Relaxed structures from a DFT study of the step HfCl4 → HfCl3* + Cl* on bare monoclinic HfO2(-111)

They can include metastable forms, forms that only their symmetry keeps from distorting, and reference structures, such as a clean host or a free molecule. Many lattices were held, and may come from another functional. Learned potentials proposed many of the starting structures, and made any amorphous part.

A slab (4 Cl, 37 Hf and 72 O atoms), relaxed in r2SCAN+rVV10 with the first 36 atoms held:
113
Lattice="11.8704 0 0 -4.9449 11.0328 0 0 0 22" pbc="T T F"
O 7.924 3.174 4.75
O 2.319 6.852 4.75
O -3.286 10.529 4.75
O 10.59 0.416 5.198
O 4.985 4.093 5.198
O -0.62 7.771 5.198
O 4.385 0.5 5.303
O -1.22 4.177 5.303
O 5.045 7.855 5.303
O 8.164 0.628 5.699
Hf 9.442 2.306 5.654
O 2.559 4.306 5.699
Hf 3.837 5.984 5.654
O -3.046 7.983 5.699
Hf -1.768 9.662 5.654
O 1.771 1.988 5.886
Hf 3.79 2.556 5.91
O 8.036 5.665 5.886
Hf -1.815 6.234 5.91
O 2.431 9.343 5.886
Hf 4.451 9.911 5.91
Hf 6.25 0.095 6.195
Hf 0.579 0.316 6.175
Hf 0.645 3.773 6.195
Hf 6.844 3.994 6.175
Hf 6.91 7.45 6.195
Hf 1.239 7.671 6.175
O 5.826 2.098 6.693
O 0.221 5.776 6.693
O 6.486 9.454 6.693
O -0.571 2.208 6.904
O 5.695 5.886 6.904
O 0.09 9.564 6.904
O 8.513 3.06 7.242
O 2.908 6.738 7.242
O -2.697 10.416 7.242
O 3.733 2.868 7.877
O -1.871 6.563 7.879
O 4.394 10.251 7.885
O 1.029 3.862 8.245
O 6.633 0.18 8.255
O 7.292 7.534 8.251
O 0.231 0.258 8.486
O 6.492 3.932 8.474
O 0.886 7.622 8.479
Hf 5.5 2.017 8.786
Hf -0.125 5.704 8.778
Hf 6.136 9.389 8.793
O -1.395 4.108 8.943
O 4.221 0.423 9.007
Hf -0.276 2.244 9.014
Hf 5.984 5.909 9.015
O 4.886 7.777 8.963
Hf 0.35 9.606 9.047
Hf 2.942 7.197 9.215
O 9.657 1.675 9.321
Hf 8.535 3.52 9.253
O 4.027 5.358 9.286
O -1.592 9.019 9.287
Hf -2.674 10.875 9.262
Hf 8.392 0.098 9.512
Hf 2.768 3.759 9.476
Hf -2.847 7.424 9.488
O 1.778 1.824 9.79
O 8.022 5.502 9.777
O 2.422 9.198 9.758
O 7.232 1.904 10.041
O 1.624 5.622 10.019
O -3.989 9.272 10.044
O 4.53 2.946 10.346
O -1.096 6.57 10.382
O 5.162 10.233 10.398
O -0.222 2.775 10.991
O 5.973 6.281 11.05
O 0.337 9.898 11.101
O 8.773 3.57 11.376
O 3.233 7.302 11.359
O -2.371 10.894 11.426
O 2.432 3.704 11.548
O -3.244 7.31 11.559
O 3.093 10.987 11.621
Hf 2.051 9.05 11.872
Hf 1.407 1.798 12.063
Hf 7.7 5.399 12.067
Hf 2.002 5.686 12.075
Hf -3.62 9.313 12.091
Hf 7.586 1.979 12.155
O 0.222 0.098 12.284
Hf 4.467 3.211 12.318
O 5.608 1.386 12.364
Hf -1.148 6.886 12.354
O 0.89 7.462 12.428
Hf 5.184 10.63 12.414
O 6.477 3.738 12.45
Hf -1.18 3.474 12.589
O 0.116 5.145 12.569
O 6.266 8.802 12.561
Hf 5.115 7.052 12.652
O 9.591 1.611 12.767
Hf -0.648 10.869 12.764
O -1.729 8.839 12.857
O 3.247 1.748 12.988
O -2.324 5.337 13.049
O 3.861 5.294 12.964
O 3.705 9.035 13.289
O 0.325 2.59 13.49
O 6.628 6.234 13.526
O 1.253 9.998 13.556
Hf 2.776 10.09 14.767
Cl 7.358 1.506 14.869
Cl 5.208 10.699 15.094
Cl -1.217 10.789 15.117
Cl 2.275 8.708 16.55

A slab (4 Cl, 37 Hf and 72 O atoms), relaxed in rev-vdW-DF2 with the first 36 atoms held:
113
Lattice="11.8704 0 0 -4.9449 11.0328 0 0 0 22" pbc="T T F"
O 7.924 3.174 4.75
O 2.319 6.852 4.75
O -3.286 10.529 4.75
O 10.59 0.416 5.198
O 4.985 4.093 5.198
O -0.62 7.771 5.198
O 4.385 0.5 5.303
O -1.22 4.177 5.303
O 5.045 7.855 5.303
O 8.164 0.628 5.699
Hf 9.442 2.306 5.654
O 2.559 4.306 5.699
Hf 3.837 5.984 5.654
O -3.046 7.983 5.699
Hf -1.768 9.662 5.654
O 1.771 1.988 5.886
Hf 3.79 2.556 5.91
O 8.036 5.665 5.886
Hf -1.815 6.234 5.91
O 2.431 9.343 5.886
Hf 4.451 9.911 5.91
Hf 6.25 0.095 6.195
Hf 0.579 0.316 6.175
Hf 0.645 3.773 6.195
Hf 6.844 3.994 6.175
Hf 6.91 7.45 6.195
Hf 1.239 7.671 6.175
O 5.826 2.098 6.693
O 0.221 5.776 6.693
O 6.486 9.454 6.693
O -0.571 2.208 6.904
O 5.695 5.886 6.904
O 0.09 9.564 6.904
O 8.513 3.06 7.242
O 2.908 6.738 7.242
O -2.697 10.416 7.242
O 3.729 2.867 7.89
O -1.876 6.561 7.892
O 4.39 10.25 7.898
O 6.636 0.181 8.267
O 1.033 3.866 8.257
O 7.295 7.537 8.263
O 0.23 0.255 8.503
O 6.491 3.929 8.49
O 0.884 7.619 8.495
Hf 5.498 2.015 8.799
Hf -0.127 5.702 8.793
Hf 6.134 9.388 8.807
O 4.216 0.421 9.025
Hf -0.273 2.247 9.034
O -1.401 4.105 8.96
Hf 5.986 5.912 9.036
O 4.881 7.774 8.981
Hf 0.353 9.607 9.07
Hf 2.933 7.19 9.234
O 9.657 1.67 9.342
Hf 8.527 3.512 9.274
O 4.026 5.353 9.304
O -1.592 9.015 9.305
Hf -2.681 10.868 9.281
Hf 8.391 0.091 9.542
Hf 2.767 3.753 9.505
Hf -2.848 7.418 9.518
O 1.774 1.822 9.817
O 8.018 5.498 9.807
O 2.419 9.194 9.787
O 7.224 1.894 10.078
O 1.617 5.614 10.054
O -3.995 9.263 10.078
O 4.533 2.938 10.382
O -1.092 6.562 10.418
O 5.164 10.223 10.432
O -0.231 2.772 11.029
O 5.963 6.276 11.09
O 0.328 9.888 11.137
O 8.772 3.565 11.409
O 3.231 7.298 11.391
O -2.371 10.894 11.461
O 2.431 3.696 11.588
O -3.244 7.302 11.6
O 3.091 10.976 11.664
Hf 2.046 9.046 11.916
Hf 1.403 1.791 12.107
Hf 7.695 5.392 12.115
Hf 2 5.682 12.121
Hf -3.623 9.309 12.136
Hf 7.584 1.971 12.205
O 0.215 0.094 12.332
O 5.603 1.375 12.415
Hf 4.461 3.2 12.366
Hf -1.153 6.877 12.403
O 6.474 3.731 12.513
O 0.886 7.458 12.493
Hf 5.173 10.617 12.464
Hf -1.185 3.465 12.643
O 0.113 5.137 12.626
O 6.267 8.794 12.619
Hf 5.107 7.044 12.708
O 9.584 1.603 12.832
Hf -0.657 10.858 12.83
O -1.735 8.835 12.919
O 3.851 5.288 13.029
O 3.24 1.74 13.058
O -2.332 5.327 13.115
O 3.704 9.015 13.35
O 0.324 2.577 13.55
O 6.626 6.225 13.587
O 1.248 9.994 13.615
Hf 2.776 10.081 14.838
Cl 7.353 1.501 14.936
Cl 5.212 10.69 15.156
Cl -1.233 10.776 15.186
Cl 2.262 8.717 16.641

A slab (4 Cl, 37 Hf and 72 O atoms), relaxed in PBEsol with the first 36 atoms held:
113
Lattice="11.8704 0 0 -4.9449 11.0328 0 0 0 22" pbc="T T F"
O 7.924 3.174 4.75
O 2.319 6.852 4.75
O -3.286 10.529 4.75
O 10.59 0.416 5.198
O 4.985 4.093 5.198
O -0.62 7.771 5.198
O 4.385 0.5 5.303
O -1.22 4.177 5.303
O 5.045 7.855 5.303
O 8.164 0.628 5.699
Hf 9.442 2.306 5.654
O 2.559 4.306 5.699
Hf 3.837 5.984 5.654
O -3.046 7.983 5.699
Hf -1.768 9.662 5.654
O 1.771 1.988 5.886
Hf 3.79 2.556 5.91
O 8.036 5.665 5.886
Hf -1.815 6.234 5.91
O 2.431 9.343 5.886
Hf 4.451 9.911 5.91
Hf 6.25 0.095 6.195
Hf 0.579 0.316 6.175
Hf 0.645 3.773 6.195
Hf 6.844 3.994 6.175
Hf 6.91 7.45 6.195
Hf 1.239 7.671 6.175
O 5.826 2.098 6.693
O 0.221 5.776 6.693
O 6.486 9.454 6.693
O -0.571 2.208 6.904
O 5.695 5.886 6.904
O 0.09 9.564 6.904
O 8.513 3.06 7.242
O 2.908 6.738 7.242
O -2.697 10.416 7.242
O 3.733 2.866 7.877
O -1.873 6.559 7.879
O 4.393 10.248 7.886
O 1.028 3.864 8.244
O 6.632 0.18 8.254
O 7.29 7.535 8.251
O 0.233 0.256 8.484
O 6.493 3.929 8.472
O 0.887 7.621 8.478
Hf 5.499 2.011 8.78
Hf -0.128 5.699 8.773
Hf 6.132 9.385 8.789
O -1.399 4.104 8.942
O 4.218 0.42 9.006
Hf -0.273 2.245 9.011
Hf 5.986 5.91 9.013
O 4.882 7.773 8.963
Hf 0.353 9.608 9.05
Hf 2.936 7.195 9.218
O 9.658 1.674 9.322
Hf 8.53 3.515 9.255
O 4.028 5.358 9.29
O -1.591 9.019 9.289
Hf -2.679 10.871 9.262
Hf 8.393 0.098 9.519
Hf 2.769 3.76 9.48
Hf -2.847 7.426 9.492
O 1.774 1.824 9.789
O 8.019 5.5 9.779
O 2.418 9.197 9.762
O 7.231 1.898 10.044
O 1.624 5.617 10.019
O -3.989 9.268 10.044
O 4.528 2.941 10.343
O -1.098 6.568 10.378
O 5.162 10.231 10.397
O -0.221 2.781 10.99
O 5.975 6.289 11.048
O 0.335 9.901 11.104
O 8.771 3.567 11.379
O 3.228 7.302 11.363
O -2.377 10.896 11.427
O 2.432 3.701 11.55
O -3.245 7.307 11.56
O 3.094 10.985 11.625
Hf 2.046 9.048 11.878
Hf 1.404 1.793 12.059
Hf 7.7 5.394 12.063
Hf 2.004 5.687 12.072
Hf -3.62 9.313 12.091
Hf 7.59 1.977 12.161
O 0.218 0.095 12.288
Hf 4.466 3.206 12.313
Hf -1.152 6.883 12.348
O 5.608 1.388 12.379
O 0.885 7.459 12.43
Hf 5.178 10.625 12.418
O 6.476 3.735 12.451
Hf -1.177 3.475 12.586
O 0.118 5.147 12.584
O 6.268 8.801 12.576
Hf 5.118 7.046 12.652
O 9.594 1.61 12.771
Hf -0.654 10.871 12.768
O -1.733 8.837 12.854
O 3.245 1.745 12.988
O -2.324 5.335 13.045
O 3.861 5.292 12.961
O 3.704 9.032 13.293
O 0.323 2.584 13.488
O 6.626 6.221 13.526
O 1.248 9.999 13.562
Hf 2.782 10.103 14.764
Cl 7.368 1.507 14.858
Cl 5.199 10.709 15.085
Cl -1.229 10.776 15.105
Cl 2.295 8.787 16.596
